Relaxed surfaces of ScAlB4 (P6/mmm)

Miller indices refer to the conventional cell with roughly a = 3.1 Å, c = 13.5 Å. A slab's termination, or an adsorbate's site, needn't be the most stable one. Unless it was free, the lattice is the bulk crystal's, which may come from another functional.

A (0001) slab with Al2B2 beyond the crystal's formula (Al4B10Sc2), relaxed in r2SCAN+rVV10:
16
Lattice="3.058 0 0 -1.529 2.6483 0 0 0 31.8168" pbc="T T F"
Al 0 0 7.401
B 1.529 0.883 9.126
B 0 1.766 9.126
Al 0 0 10.787
B 1.529 0.883 12.341
B 0 1.766 12.341
Sc 0 0 14.147
B 1.529 0.883 15.908
B 0 1.766 15.908
Sc 0 0 17.669
B 1.529 0.883 19.476
B 0 1.766 19.476
Al 0 0 21.03
B 1.529 0.883 22.69
B 0 1.766 22.69
Al 0 0 24.416

A (0001) slab with Al2B4 beyond the crystal's formula (Al6B20Sc4), relaxed in r2SCAN+rVV10:
30
Lattice="3.058 0 0 0 5.2966 0 0 0 31.8168" pbc="T T F"
Al 0 0 7.683
B 1.529 0.893 9.217
B 0 1.767 9.153
B 0 3.53 9.153
B 1.529 4.404 9.217
Al 1.529 2.648 10.711
Al 0 0 10.797
B 1.529 0.889 12.358
B 0 1.77 12.35
B 0 3.526 12.35
B 1.529 4.407 12.358
Sc 0 0 14.135
Sc 1.529 2.648 14.151
B 1.529 0.88 15.908
B 0 1.764 15.908
B 0 3.533 15.908
B 1.529 4.417 15.908
Sc 0 0 17.682
Sc 1.529 2.648 17.666
B 1.529 0.889 19.459
B 0 1.77 19.467
B 0 3.526 19.467
B 1.529 4.407 19.459
Al 0 0 21.02
Al 1.529 2.648 21.106
B 1.529 0.893 22.6
B 1.529 4.404 22.6
B 0 1.767 22.664
B 0 3.53 22.664
Al 0 0 24.134

A (0001) slab with Al2B6 beyond the crystal's formula (Al4B14Sc2), relaxed in r2SCAN+rVV10:
20
Lattice="3.058 0 0 -1.529 2.6483 0 0 0 34.9054" pbc="T T F"
B 1.529 0.883 7.481
B 0 1.766 7.481
Al 0 0 8.908
B 1.529 0.883 10.684
B 0 1.766 10.684
Al 0 0 12.316
B 1.529 0.883 13.888
B 0 1.766 13.888
Sc 0 0 15.691
B 1.529 0.883 17.453
B 0 1.766 17.453
Sc 0 0 19.215
B 1.529 0.883 21.018
B 0 1.766 21.018
Al 0 0 22.589
B 1.529 0.883 24.221
B 0 1.766 24.221
Al 0 0 25.997
B 1.529 0.883 27.424
B 0 1.766 27.424

A (0001) slab with AlB2Sc beyond the crystal's formula (Al4B14Sc4), relaxed in r2SCAN+rVV10:
22
Lattice="3.058 0 0 -1.529 2.6483 0 0 0 38.7011" pbc="T T F"
Al 0 0 7.425
B 1.529 0.883 9.018
B 0 1.766 9.018
Sc 0 0 10.805
B 1.529 0.883 12.575
B 0 1.766 12.575
Sc 0 0 14.328
B 1.529 0.883 16.136
B 0 1.766 16.136
Al 0 0 17.682
B 1.529 0.883 19.351
B 0 1.766 19.351
Al 0 0 21.019
B 1.529 0.883 22.565
B 0 1.766 22.565
Sc 0 0 24.373
B 1.529 0.883 26.127
B 0 1.766 26.127
Sc 0 0 27.897
B 1.529 0.883 29.683
B 0 1.766 29.683
Al 0 0 31.276
